Relaxed crystal structures

Ca4CdO5 (I4/m), relaxed in r2SCAN+rVV10:
{"group": "I4/m", "cell": {"a": 7.517, "c": 4.763}, "sites": [["Cd", "2a", 0, 0, 0], ["Ca", "8h", 0.2014, 0.3985, 0], ["O", "2b", 0, 0, 0.5], ["O", "8h", 0.3023, 0.1008, 0]]}

Ca4CdO5 (R-3m), relaxed in r2SCAN+rVV10:
{"group": "R-3m", "cell": {"a": 3.377, "c": 40.903}, "sites": [["Cd", "3a", 0, 0, 0], ["Ca", "6c", 0, 0, 0.2004], ["Ca", "6c", 0, 0, 0.3987], ["O", "6c", 0, 0, 0.0992], ["O", "6c", 0, 0, 0.3003], ["O", "3b", 0, 0, 0.5]]}

CaCdO2 (Fd-3m), relaxed in r2SCAN+rVV10:
{"group": "Fd-3m", "origin": 2, "cell": {"a": 9.452}, "sites": [["Cd", "16d", 0.5, 0.5, 0.5], ["Ca", "16c", 0, 0, 0], ["O", "32e", 0.2491, 0.2491, 0.2491]]}

Ca2CdO3 (P-3m1), relaxed in r2SCAN+rVV10:
{"group": "P-3m1", "cell": {"a": 3.374, "c": 8.116}, "sites": [["Cd", "1a", 0, 0, 0], ["Ca", "2d", "1/3", "2/3", 0.6703], ["O", "2d", "1/3", "2/3", 0.1665], ["O", "1b", 0, 0, 0.5]]}

Ca5Cd2O7 (R-3m), relaxed in r2SCAN+rVV10:
{"group": "R-3m", "cell": {"a": 3.375, "c": 56.972}, "sites": [["Ca", "3a", 0, 0, 0], ["Ca", "6c", 0, 0, 0.1424], ["Ca", "6c", 0, 0, 0.2848], ["Cd", "6c", 0, 0, 0.4288], ["O", "6c", 0, 0, 0.0717], ["O", "6c", 0, 0, 0.2142], ["O", "6c", 0, 0, 0.3576], ["O", "3b", 0, 0, 0.5]]}

Mg2CdO3 (C2/m), relaxed in r2SCAN+rVV10:
{"group": "C2/m", "cell": {"a": 5.37, "b": 9.287, "c": 5.384, "beta": 109.49}, "sites": [["Cd", "4g", 0, 0.1675, 0], ["Mg", "2b", 0, 0.5, 0], ["Mg", "2c", 0, 0, 0.5], ["Mg", "4h", 0, 0.6653, 0.5], ["O", "4i", 0.2752, 0, 0.2619], ["O", "8j", 0.2495, 0.342, 0.2744]]}

Ca2CdO3 (Immm), relaxed in r2SCAN+rVV10:
{"group": "Immm", "cell": {"a": 3.366, "b": 10.005, "c": 4.752}, "sites": [["Cd", "2a", 0, 0, 0], ["Ca", "4g", 0, 0.335, 0], ["O", "2c", 0.5, 0.5, 0], ["O", "4h", 0, 0.3319, 0.5]]}

Ca2CdO3 (Fddd), relaxed in r2SCAN+rVV10:
{"group": "Fddd", "origin": 2, "cell": {"a": 6.693, "b": 9.481, "c": 20.168}, "sites": [["Cd", "16g", 0.125, 0.125, 0.7079], ["Ca", "16g", 0.125, 0.125, 0.0405], ["Ca", "16g", 0.125, 0.125, 0.8734], ["O", "16e", 0.8781, 0.125, 0.125], ["O", "32h", 0.6233, 0.3762, 0.0421]]}
